Relaxed structures: F-43m ScPtSb(100) on P21/c TaON(11-1)

4 cells of ScPtSb(100) on 2 of TaON(11-1), with [010] along [101]; the film is strained by +3.7% and −0.4% in the plane and −1.5% along its normal. The learned potential PET-MAD placed the film on the substrate, for up to three pairs of terminations. DFT then relaxed up to 6 Å on each side of the interface, with the rest of the substrate held and the rest of the film rigid, and the same atoms of each slab alone.

The interface (48 N, 48 O, 28 Pt, 28 Sb, 28 Sc and 48 Ta atoms), relaxed in r2SCAN+rVV10:
228
Lattice="6.5438 0 0 -0.3362 12.6887 0 0 0 53.76" pbc="T T F"
O 4.089 2.143 7.075
O 0.649 8.487 7.075
N 1.186 1.317 7.373
N 5.754 4.385 7.417
N 4.29 7.661 7.373
N 2.314 10.729 7.417
O 5.665 0.135 7.831
Ta 5.869 2.36 7.842
O 2.225 6.479 7.831
Ta 2.429 8.705 7.842
O 2.901 4.214 8.124
Ta 4.271 5.789 8.085
O 6.005 10.558 8.124
Ta 0.831 12.133 8.085
Ta 2.66 2.187 8.42
Ta 0.931 5.063 8.388
Ta 5.764 8.532 8.42
Ta 4.035 11.407 8.388
N 3.007 0.143 8.854
N 6.111 6.487 8.854
N 0.81 3.153 9.092
N 3.914 9.498 9.092
O 4.774 2.341 9.44
O 1.334 8.686 9.44
O 3.967 6.031 10.016
O 0.528 12.375 10.016
N 1.282 5.365 10.405
N 4.386 11.709 10.405
N 2.562 2.02 10.59
N 5.666 8.365 10.59
Ta 5.969 6.264 10.895
Ta 2.529 12.609 10.895
Ta 1.175 3.397 11.136
O 5.7 4.272 11.105
Ta 4.279 9.741 11.136
O 2.26 10.617 11.105
O 6.407 1.862 11.448
Ta 4.399 2.723 11.362
O 2.967 8.206 11.448
Ta 0.959 9.067 11.362
Ta 2.67 6.247 11.635
Ta 5.774 12.591 11.635
N 3.019 4.136 11.891
N 6.123 10.48 11.891
N 4.255 0.787 12.118
N 0.815 7.132 12.118
O 1.554 0.071 12.45
O 4.658 6.415 12.45
O 0.877 3.72 13.122
O 3.981 10.065 13.122
N 4.733 3.007 13.456
N 1.293 9.351 13.456
N 2.523 6.002 13.687
N 5.626 12.346 13.687
Ta 2.867 3.895 13.944
Ta 5.971 10.239 13.944
Ta 4.587 1.079 14.217
O 2.597 1.918 14.175
Ta 1.147 7.424 14.217
O 5.701 8.262 14.175
Ta 1.284 0.358 14.419
Ta 4.388 6.702 14.419
O 6.378 5.863 14.462
O 2.938 12.207 14.462
Ta 6.108 3.886 14.693
Ta 2.668 10.23 14.693
N 6.453 1.779 14.95
N 3.013 8.124 14.95
N 4.243 4.774 15.18
N 0.803 11.119 15.18
O 1.554 4.061 15.514
O 4.658 10.405 15.514
O 4.317 1.366 16.187
O 0.877 7.71 16.187
N 1.629 0.652 16.521
N 4.733 6.997 16.521
N 5.963 3.648 16.752
N 2.523 9.992 16.752
Ta 6.307 1.541 17.009
Ta 2.867 7.885 17.009
O 2.597 5.908 17.239
O 5.701 12.252 17.239
Ta 4.587 5.069 17.282
Ta 1.147 11.414 17.282
O 3.274 3.509 17.527
Ta 1.284 4.348 17.484
O -0.166 9.853 17.527
Ta 4.388 10.692 17.484
Ta 3.004 1.532 17.758
Ta 6.108 7.876 17.758
N -0.091 5.769 18.015
N 3.013 12.114 18.015
N 1.139 2.42 18.245
N 4.243 8.765 18.245
O 4.994 1.707 18.579
O 1.554 8.051 18.579
O 4.317 5.356 19.252
O 0.877 11.701 19.252
N 1.639 4.624 19.583
N 4.727 10.987 19.581
N 2.855 1.298 19.805
N 5.961 7.635 19.815
Ta 6.32 5.52 20.058
Ta 2.866 11.882 20.068
O 6.032 3.566 20.32
Ta 4.58 9.054 20.326
O 2.584 9.906 20.293
Ta 1.486 2.712 20.37
O 0.164 1.177 20.609
Ta 4.71 2.001 20.554
O 3.271 7.497 20.59
Ta 1.27 8.344 20.556
Ta 3.008 5.505 20.823
Ta 6.092 11.873 20.811
N 3.339 3.389 21.124
N -0.118 9.757 21.112
N 4.583 0.091 21.304
N 1.148 6.39 21.294
O 1.521 12.072 21.609
O 5.008 5.732 21.659
O 4.275 9.378 22.285
O 1.179 3.053 22.352
N 1.599 8.601 22.609
N 5.096 2.322 22.73
N 2.892 5.229 22.867
N 5.938 11.649 22.855
Ta 6.282 9.541 23.195
O 2.949 1.178 23.302
Ta 3.208 3.197 23.255
Ta 4.973 0.384 23.427
Ta 1.527 6.693 23.364
Ta 4.748 5.967 23.583
O 6.096 7.543 23.622
O 3.25 11.526 23.566
Ta 1.254 12.3 23.554
O 0.196 5.173 23.729
Ta 3.011 9.493 23.797
Ta -0.055 3.129 23.936
N 3.4 7.479 24.008
N 1.175 10.405 24.251
N 0.245 1.037 24.354
N 4.647 4.131 24.531
O 1.896 3.054 24.743
O 4.846 9.833 24.748
Pt 3.192 12.559 25.708
Pt 2.75 6.527 25.752
Sc 1.49 1.696 26.33
Sc 4.725 4.562 26.716
Sc 4.89 10.606 26.678
Sb 4.926 1.57 27
Sb 1.346 4.756 27.04
Sc 1.132 8.023 27.088
Sb 1.362 11.07 27.064
Sb 4.715 7.718 27.154
Pt 3.098 3.084 28.387
Pt 6.151 12.617 28.468
Pt 3.009 9.413 28.555
Pt 6.316 6.198 28.66
Sb 1.541 1.493 30.006
Sc 4.786 1.489 30.047
Sb 4.599 11.024 30.036
Sc 1.47 4.614 30.091
Sb 4.692 4.612 30.076
Sb 1.378 7.827 30.133
Sc 4.63 7.819 30.132
Sc 1.297 11.027 30.075
Pt 6.405 3.063 31.635
Pt 3.049 6.235 31.635
Pt 6.237 9.407 31.635
Pt 2.881 12.579 31.635
Sc 1.539 1.476 33.188
Sb 4.811 1.476 33.212
Sb 1.455 4.648 33.212
Sc 4.727 4.649 33.188
Sc 1.371 7.821 33.188
Sb 4.643 7.82 33.212
Sb 1.287 10.992 33.212
Sc 4.559 10.993 33.188
Pt 3.133 3.063 34.756
Pt 6.321 6.235 34.756
Pt 2.965 9.407 34.756
Pt 6.152 12.579 34.756
Sb 1.539 1.476 36.333
Sc 4.811 1.476 36.309
Sc 1.455 4.649 36.309
Sb 4.727 4.648 36.333
Sb 1.371 7.82 36.333
Sc 4.643 7.821 36.309
Sc 1.287 10.993 36.309
Sb 4.559 10.992 36.333
Pt 6.405 3.063 37.878
Pt 3.049 6.235 37.878
Pt 6.237 9.407 37.878
Pt 2.881 12.579 37.878
Sc 1.539 1.476 39.43
Sc 4.727 4.649 39.43
Sc 1.371 7.821 39.43
Sc 4.559 10.993 39.43
Sb 4.811 1.476 39.454
Sb 1.455 4.648 39.454
Sb 4.643 7.82 39.454
Sb 1.287 10.992 39.454
Pt 3.133 3.063 40.999
Pt 6.321 6.235 40.999
Pt 2.965 9.407 40.999
Pt 6.152 12.579 40.999
Sb 1.542 1.48 42.553
Sc 4.816 1.479 42.553
Sb 4.728 4.647 42.553
Sc 1.454 4.654 42.553
Sb 1.374 7.824 42.553
Sc 4.648 7.823 42.553
Sc 1.286 10.998 42.553
Sb 4.56 10.991 42.553
Pt 6.408 3.065 44.103
Pt 3.05 6.24 44.094
Pt 6.24 9.409 44.103
Pt 2.882 12.584 44.094
Sc 1.497 1.433 45.577
Sc 4.778 4.694 45.574
Sc 1.329 7.778 45.577
Sc 4.61 11.039 45.574
Sb 4.921 1.375 45.789
Sb 1.353 4.756 45.794
Sb 4.753 7.719 45.789
Sb 1.185 11.101 45.794
Pt 3.137 3.067 46.698
Pt 2.969 9.411 46.698

The strained slab of F-43m ScPtSb(100) alone (28 Pt, 28 Sb and 28 Sc atoms), relaxed in r2SCAN+rVV10:
84
Lattice="6.5438 0 0 -0.3362 12.6887 0 0 0 34.56" pbc="T T F"
Pt 2.983 6.245 6.908
Pt 2.815 12.589 6.908
Sb 4.873 1.615 7.839
Sb 1.261 4.531 7.84
Sb 4.705 7.96 7.839
Sb 1.093 10.875 7.84
Sc 1.449 1.509 7.996
Sc 4.687 4.638 7.996
Sc 1.281 7.853 7.996
Sc 4.519 10.982 7.996
Pt 3.068 3.073 9.537
Pt 6.255 6.246 9.531
Pt 2.9 9.418 9.537
Pt 6.088 12.59 9.531
Sc 4.742 1.485 11.008
Sc 1.394 4.662 11.008
Sc 4.574 7.83 11.008
Sc 1.226 11.006 11.008
Sb 1.474 1.486 11.079
Sb 4.661 4.661 11.079
Sb 1.306 7.831 11.079
Sb 4.493 11.005 11.079
Pt 6.34 3.074 12.6
Pt 2.984 6.246 12.6
Pt 6.171 9.418 12.6
Pt 2.816 12.59 12.6
Sc 1.474 1.487 14.152
Sb 4.746 1.487 14.177
Sb 1.39 4.659 14.177
Sc 4.662 4.659 14.152
Sc 1.306 7.832 14.152
Sb 4.578 7.831 14.177
Sb 1.222 11.003 14.177
Sc 4.494 11.004 14.152
Pt 3.068 3.074 15.721
Pt 6.255 6.246 15.721
Pt 2.9 9.418 15.721
Pt 6.087 12.59 15.721
Sb 1.474 1.487 17.298
Sc 4.746 1.487 17.274
Sc 1.39 4.659 17.274
Sb 4.662 4.659 17.298
Sb 1.306 7.831 17.298
Sc 4.578 7.832 17.274
Sc 1.222 11.004 17.274
Sb 4.494 11.003 17.298
Pt 6.34 3.074 18.842
Pt 2.984 6.246 18.842
Pt 6.171 9.418 18.842
Pt 2.816 12.59 18.842
Sc 1.474 1.487 20.395
Sb 4.746 1.487 20.419
Sb 1.39 4.659 20.419
Sc 4.662 4.659 20.395
Sc 1.306 7.832 20.395
Sb 4.578 7.831 20.419
Sb 1.222 11.003 20.419
Sc 4.494 11.004 20.395
Pt 3.068 3.074 21.963
Pt 6.255 6.246 21.963
Pt 2.9 9.418 21.963
Pt 6.087 12.59 21.963
Sb 1.477 1.491 23.518
Sc 4.751 1.49 23.517
Sc 1.389 4.664 23.518
Sb 4.663 4.657 23.517
Sb 1.309 7.835 23.518
Sc 4.583 7.834 23.517
Sc 1.221 11.009 23.518
Sb 4.495 11.002 23.517
Pt 6.343 3.076 25.068
Pt 2.986 6.25 25.059
Pt 6.175 9.42 25.068
Pt 2.817 12.595 25.059
Sc 1.432 1.444 26.542
Sc 4.713 4.705 26.538
Sc 1.264 7.788 26.542
Sc 4.545 11.049 26.538
Sb 4.856 1.386 26.753
Sb 1.288 4.767 26.758
Sb 4.688 7.73 26.753
Sb 1.12 11.111 26.758
Pt 3.072 3.077 27.662
Pt 2.904 9.422 27.662
